Relaxed structures: GaI2

In GaI2, a fraction x of the I atoms was replaced by Br. Every composition used one cell of 6 atoms with 4 of these sites, and the atoms and the lattice relaxed.

GaI2 (C2/m), relaxed in rVV10 (our DFT code):
{"group": "C2/m", "cell": {"a": 10.497, "b": 8.566, "c": 5.488, "beta": 99.13}, "sites": [["Ga", "4i", 0.0695, 0, 0.3377], ["I", "4g", 0, 0.2333, 0], ["I", "4i", 0.1838, 0.5, 0.5287]]}

GaI2 (C2/m), relaxed in LDA (GPAW):
{"group": "C2/m", "cell": {"a": 10.183, "b": 8.161, "c": 5.425, "beta": 100.26}, "sites": [["Ga", "4i", 0.0675, 0, 0.3377], ["I", "4g", 0, 0.2366, 0], ["I", "4i", 0.1808, 0.5, 0.5301]]}

GaI2 (C2/m), relaxed in r2SCAN+D3(BJ) (GPAW) (doubtful: it relaxed to a cell whose proportions differ from the given one's by over 8%):
{"group": "C2/m", "cell": {"a": 10.523, "b": 9.105, "c": 5.296, "beta": 99.15}, "sites": [["Ga", "4i", 0.0692, 0, 0.3382], ["I", "4g", 0, 0.2179, 0], ["I", "4i", 0.1892, 0.5, 0.5301]]}

GaI2 (C2/m), relaxed in vdW-DF-cx (SIESTA):
{"group": "C2/m", "cell": {"a": 10.475, "b": 8.533, "c": 5.478, "beta": 99.58}, "sites": [["Ga", "4i", 0.0685, 0, 0.338], ["I", "4g", 0, 0.2327, 0], ["I", "4i", 0.1835, 0.5, 0.5314]]}

Ga2I3Br (C2), relaxed in r2SCAN+D3(BJ) (GPAW) (doubtful: it relaxed to a cell whose proportions differ from the given one's by over 8%):
{"group": "C2", "cell": {"a": 10.542, "b": 8.894, "c": 5.189, "beta": 99.82}, "sites": [["Br", "2a", 0, 0.2062, 0], ["Ga", "4c", 0.0692, 0.0068, 0.3365], ["I", "2a", 0, 0.7805, 0], ["I", "4c", 0.1892, 0.4998, 0.5375]]}

Ga2I3Br (C2), relaxed in HSE06+D3(BJ) (our DFT code):
{"group": "C2", "cell": {"a": 10.427, "b": 8.392, "c": 5.21, "beta": 99.99}, "sites": [["Br", "2a", 0, 0.2171, 0], ["Ga", "4c", 0.0691, 0.0083, 0.3354], ["I", "2a", 0, 0.7714, 0], ["I", "4c", 0.1876, 0.4974, 0.5429]]}

GaIBr (C2/m), relaxed in LDA (GPAW):
{"group": "C2/m", "cell": {"a": 10.221, "b": 7.752, "c": 5.176, "beta": 101.82}, "sites": [["Br", "4g", 0, 0.2275, 0], ["Ga", "4i", 0.0689, 0, 0.3359], ["I", "4i", 0.1794, 0.5, 0.5477]]}

GaIBr (C2/m), relaxed in r2SCAN+D3(BJ) (GPAW):
{"group": "C2/m", "cell": {"a": 10.531, "b": 8.55, "c": 5.099, "beta": 100.58}, "sites": [["Br", "4g", 0, 0.2102, 0], ["Ga", "4i", 0.0694, 0, 0.3354], ["I", "4i", 0.1883, 0.5, 0.5476]]}

GaIBr (C2/m), relaxed in HSE06+D3(BJ) (our DFT code):
{"group": "C2/m", "cell": {"a": 10.442, "b": 8.172, "c": 5.102, "beta": 100.77}, "sites": [["Br", "4g", 0, 0.218, 0], ["Ga", "4i", 0.0696, 0, 0.3344], ["I", "4i", 0.1869, 0.5, 0.5554]]}

GaIBr (C2/m), relaxed in vdW-DF-cx (SIESTA):
{"group": "C2/m", "cell": {"a": 10.551, "b": 8.145, "c": 5.209, "beta": 101.03}, "sites": [["Br", "4g", 0, 0.2225, 0], ["Ga", "4i", 0.0698, 0, 0.3362], ["I", "4i", 0.1834, 0.5, 0.5509]]}

Ga2IBr3 (Cm), relaxed in r2SCAN+D3(BJ) (GPAW):
{"group": "Cm", "cell": {"a": 10.174, "b": 8.181, "c": 5.165, "beta": 100.97}, "sites": [["Br", "2a", 0.3056, 0, 0.4351], ["Br", "4b", 0.0011, 0.2184, 0.0043], ["Ga", "2a", 0.0736, 0, 0.3392], ["Ga", "2a", 0.4347, 0.5, 0.6709], ["I", "2a", 0.1838, 0.5, 0.5463]]}

Ga2IBr3 (Cm), relaxed in HSE06+D3(BJ) (our DFT code):
{"group": "Cm", "cell": {"a": 10.097, "b": 7.881, "c": 5.171, "beta": 101.19}, "sites": [["Br", "2a", 0.3069, 0, 0.4288], ["Br", "4b", 0.0004, 0.2248, 0.0044], ["Ga", "2a", 0.0745, 0, 0.3387], ["Ga", "2a", 0.4349, 0.5, 0.6719], ["I", "2a", 0.183, 0.5, 0.5518]]}

GaBr2 (C2/m), relaxed in rVV10 (our DFT code):
{"group": "C2/m", "cell": {"a": 9.802, "b": 7.5, "c": 5.342, "beta": 102.21}, "sites": [["Br", "4g", 0, 0.2403, 0], ["Br", "4i", 0.1832, 0.5, 0.5561], ["Ga", "4i", 0.0712, 0, 0.3353]]}

GaBr2 (C2/m), relaxed in r2SCAN+D3(BJ) (GPAW):
{"group": "C2/m", "cell": {"a": 9.808, "b": 7.67, "c": 5.232, "beta": 102.1}, "sites": [["Br", "4g", 0, 0.2315, 0], ["Br", "4i", 0.1887, 0.5, 0.5574], ["Ga", "4i", 0.0696, 0, 0.3342]]}

GaBr2 (C2/m), relaxed in HSE06+D3(BJ) (our DFT code):
{"group": "C2/m", "cell": {"a": 9.743, "b": 7.529, "c": 5.221, "beta": 102.26}, "sites": [["Br", "4g", 0, 0.2343, 0], ["Br", "4i", 0.1879, 0.5, 0.5616], ["Ga", "4i", 0.0703, 0, 0.3338]]}

GaBr2 (C2/m), relaxed in vdW-DF-cx (SIESTA):
{"group": "C2/m", "cell": {"a": 9.803, "b": 7.501, "c": 5.316, "beta": 102.61}, "sites": [["Br", "4g", 0, 0.2391, 0], ["Br", "4i", 0.1834, 0.5, 0.5577], ["Ga", "4i", 0.0707, 0, 0.3358]]}
